Relaxed point defects in BaPt4As6 (C2/c)

Each is one defect in a periodic cell, named by the atoms that it adds and removes. Nearby atoms may have rearranged, and its site needn't be the most stable one. Unless it was free, the lattice is the bulk crystal's, which may come from another functional.

One interstitial H atom (As48Ba8HPt32, charge +1), loosely relaxed in r2SCAN:
89
Lattice="-8.7552 -8.3819 -0.0003 8.7552 -8.3819 0.0003 -0.1509 -8.3819 12.067" pbc="T T T"
Pt -0.013 -12.58 0.018
Pt 4.361 -12.565 0.011
Pt -4.389 -8.389 0.017
Pt -0.015 -8.385 0.02
Pt 4.367 -8.386 0.024
Pt 8.739 -8.384 0.019
Pt -0.015 -4.196 0.021
Pt 4.361 -4.194 0.022
As -5.559 -6.25 0.624
As -2.212 -13.645 0.687
As -1.168 -10.453 0.675
As -6.594 -9.457 0.686
As 2.164 -9.45 0.687
As 3.204 -6.258 0.682
As -2.221 -5.26 0.685
As -1.171 -2.064 0.676
As 0.959 -12.405 2.323
As -3.411 -8.259 2.305
As 5.345 -8.198 2.33
As 0.958 -4.014 2.324
Ba -0.033 -15.848 3.037
H 4.329 -14.471 3.034
Pt -2.566 -14.299 3.039
Pt 2.572 -14.284 3.022
Ba -4.43 -11.699 3.037
Ba 4.327 -11.564 3.037
Pt -6.963 -10.113 3.038
Pt -1.895 -10.115 3.036
Pt 1.781 -10.099 3.04
Pt 6.875 -10.098 3.037
Ba -0.068 -7.468 3.034
Pt 2.462 -5.918 3.038
Pt -2.673 -5.9 3.054
As 3.31 -8.197 3.746
As -1.058 -12.397 3.751
As -5.444 -8.257 3.768
As -1.058 -4.024 3.752
As 1.069 -18.836 5.4
As -2.264 -17.832 5.39
As -3.303 -14.64 5.397
As -6.641 -13.644 5.39
As 2.123 -13.642 5.392
As 1.072 -10.446 5.402
As -2.26 -9.456 5.388
As 5.46 -14.633 5.453
Pt -0.084 -16.767 6.054
Pt 4.288 -16.772 6.057
Pt -4.458 -12.573 6.051
Pt -0.084 -12.58 6.053
Pt 4.298 -12.564 6.064
Pt 8.669 -12.581 6.058
Pt -0.083 -8.383 6.055
Pt 4.288 -8.386 6.052
As 2.093 -15.697 6.725
As -1.248 -14.705 6.713
As -2.279 -11.507 6.725
As 6.479 -11.5 6.727
As -5.628 -10.515 6.714
As 3.128 -10.508 6.714
As 2.098 -7.316 6.723
As -1.231 -6.322 6.728
As 0.887 -21.137 8.365
As -3.493 -16.95 8.362
As 5.267 -16.954 8.368
As 0.886 -12.764 8.363
Pt -2.647 -19.23 9.073
Pt 2.395 -19.23 9.072
Ba -0.125 -17.656 9.07
Pt -7.025 -15.042 9.068
Pt -1.985 -15.045 9.069
Pt 1.734 -15.045 9.075
Pt 6.771 -15.042 9.076
Ba -4.503 -13.467 9.061
Ba 4.252 -13.466 9.08
Pt -2.642 -10.857 9.074
Pt 2.39 -10.856 9.069
Ba -0.126 -9.278 9.07
As -1.139 -21.138 9.779
As -5.518 -16.953 9.774
As 3.242 -16.95 9.781
As -1.137 -12.764 9.779
As 0.979 -23.085 11.417
As 2.028 -19.883 11.418
As -3.378 -18.896 11.431
As 5.378 -18.889 11.43
As -2.344 -15.697 11.419
As 6.407 -15.698 11.422
As 0.998 -14.705 11.432
As 2.03 -11.509 11.419

One interstitial H atom (As48Ba8HPt32, charge -1), loosely relaxed in r2SCAN:
89
Lattice="-8.7552 -8.3819 -0.0003 8.7552 -8.3819 0.0003 -0.1509 -8.3819 12.067" pbc="T T T"
Pt -4.378 -8.398 -0.001
As -5.532 -6.251 0.599
As 3.208 -6.268 0.647
As -1.153 -2.071 0.65
As -2.193 -13.656 0.665
As -1.164 -10.459 0.651
As -6.571 -9.467 0.667
As 2.161 -9.455 0.652
As -2.23 -5.25 0.665
As 0.967 -12.433 2.299
As -3.391 -8.26 2.311
As 5.359 -8.208 2.304
As 0.964 -4.028 2.295
Ba -0.001 -15.877 3.009
Pt -2.546 -14.318 3.015
Pt 2.569 -14.236 2.977
H 4.343 -14.182 3.002
Ba -4.417 -11.734 3.012
Ba 4.339 -11.531 3.01
Pt -6.93 -10.144 3.012
Pt -1.902 -10.147 3.008
Pt 1.771 -10.104 3.001
Pt 6.905 -10.104 3.016
Ba -0.079 -7.495 3.012
Pt 2.465 -5.937 3.004
Pt -2.644 -5.848 3.037
As -1.037 -12.412 3.722
As -5.434 -8.261 3.708
As 3.32 -8.208 3.715
As -1.041 -4.05 3.717
As 1.089 -18.841 5.369
As -2.236 -17.836 5.365
As -3.284 -14.65 5.373
As 5.46 -14.631 5.416
As -6.635 -13.655 5.355
As 2.159 -13.632 5.35
As 1.078 -10.452 5.369
As -2.258 -9.467 5.352
Pt -0.064 -16.767 6.03
Pt -4.451 -12.586 6.03
Pt -0.063 -12.586 6.025
Pt -4.449 -8.394 6.022
Pt -0.076 -8.393 6.032
Pt 4.305 -8.392 6.023
Pt -0.068 -4.201 6.025
Pt 4.311 -12.568 6.059
As 2.117 -15.692 6.677
As -1.224 -14.708 6.688
As -2.267 -11.517 6.691
As 6.496 -11.508 6.693
As -5.614 -10.519 6.686
As 3.141 -10.509 6.68
As 2.109 -7.324 6.693
As -1.229 -6.328 6.69
As 0.896 -21.142 8.336
As -3.479 -16.951 8.337
As 5.276 -16.953 8.334
As 0.9 -12.76 8.333
Pt -2.626 -19.235 9.04
Pt 2.401 -19.237 9.045
Ba -0.112 -17.657 9.044
Pt -7.011 -15.047 9.039
Pt 1.748 -15.045 9.035
Pt 6.785 -15.05 9.048
Ba -4.493 -13.474 9.031
Pt -2.633 -10.856 9.042
Pt 2.407 -10.855 9.043
Ba -0.113 -9.283 9.044
Pt -1.972 -15.045 9.05
Ba 4.268 -13.473 9.057
As -1.124 -21.144 9.747
As 3.252 -16.953 9.748
As -5.502 -16.952 9.754
As -1.126 -12.76 9.752
As 1.003 -23.092 11.398
As 2.036 -19.891 11.392
As -3.365 -18.904 11.398
As 5.39 -18.89 11.406
As -2.343 -15.692 11.408
As 6.422 -15.707 11.395
As 0.999 -14.709 11.397
As 2.045 -11.516 11.394
Pt -4.535 -12.566 12.028
Pt -0.159 -20.963 12.057
Pt -0.163 -16.766 12.059
Pt 4.223 -16.772 12.062
Pt -0.16 -12.585 12.059
Pt 4.226 -12.586 12.062
Pt -0.149 -8.395 12.054

One interstitial H atom (As48Ba8HPt32, atomic moments summing to 0.7 μB), loosely relaxed in r2SCAN:
89
Lattice="-8.7552 -8.3819 -0.0003 8.7552 -8.3819 0.0003 -0.1509 -8.3819 12.067" pbc="T T T"
Pt -0.018 -12.581 0.02
Pt -4.391 -8.394 0.026
Pt -0.022 -8.383 0.02
Pt 4.364 -8.388 0.023
Pt 8.741 -8.388 0.018
Pt -0.021 -4.202 0.023
Pt 4.361 -4.198 0.023
As -5.552 -6.251 0.629
As -2.211 -13.65 0.69
As -1.174 -10.456 0.677
As -6.59 -9.463 0.691
As 2.155 -9.449 0.683
As 3.198 -6.263 0.676
As -2.238 -5.252 0.689
As -1.169 -2.068 0.677
As 0.957 -12.414 2.326
As -3.406 -8.258 2.329
As 5.346 -8.201 2.331
As 0.953 -4.025 2.325
Ba -0.022 -15.868 3.039
Pt -2.56 -14.31 3.041
Pt 2.557 -14.258 3.013
H 4.327 -14.275 3.037
Ba -4.427 -11.718 3.038
Ba 4.328 -11.552 3.039
Pt -6.95 -10.135 3.038
Pt -1.904 -10.135 3.036
Pt 1.774 -10.099 3.034
Pt 6.882 -10.1 3.041
Ba -0.077 -7.485 3.038
Pt 2.463 -5.927 3.035
Pt -2.657 -5.875 3.061
As -5.448 -8.258 3.746
As 3.31 -8.201 3.746
As -1.052 -12.407 3.752
As -1.057 -4.033 3.75
As 1.074 -18.837 5.397
As -2.257 -17.832 5.392
As -3.298 -14.645 5.399
As 5.453 -14.633 5.446
As -6.646 -13.65 5.385
As 2.136 -13.635 5.386
As 1.069 -10.449 5.398
As -2.267 -9.463 5.384
Pt -0.083 -20.961 6.057
Pt -0.08 -16.767 6.056
Pt 4.291 -16.774 6.05
Pt -4.462 -12.581 6.054
Pt -0.079 -12.582 6.054
Pt 4.298 -12.567 6.081
Pt -0.087 -8.389 6.058
Pt 4.291 -8.387 6.054
As 2.1 -15.694 6.713
As -1.241 -14.706 6.716
As -2.28 -11.513 6.722
As 6.481 -11.503 6.724
As -5.627 -10.517 6.714
As 3.128 -10.508 6.71
As 2.096 -7.319 6.722
As -1.237 -6.324 6.72
As 0.886 -21.14 8.365
As 5.264 -16.951 8.362
As -3.491 -16.949 8.364
As 0.887 -12.759 8.362
Pt -2.641 -19.231 9.071
Pt 2.393 -19.233 9.072
Ba -0.124 -17.655 9.072
Pt -7.023 -15.044 9.068
Pt -1.983 -15.043 9.076
Pt 1.735 -15.043 9.067
Pt 6.774 -15.045 9.075
Ba -4.504 -13.47 9.06
Ba 4.254 -13.469 9.084
Pt -2.645 -10.853 9.072
Pt 2.395 -10.854 9.071
Ba -0.125 -9.28 9.072
As -1.137 -21.14 9.779
As -5.515 -16.951 9.781
As 3.24 -16.95 9.779
As -1.138 -12.759 9.781
As 0.986 -23.088 11.421
As 2.022 -19.884 11.419
As -3.379 -18.899 11.428
As 5.376 -18.89 11.432
As -2.353 -15.693 11.429
As 6.408 -15.701 11.421
As 0.991 -14.707 11.426
As 2.028 -11.513 11.42
Pt 4.204 -20.947 12.064
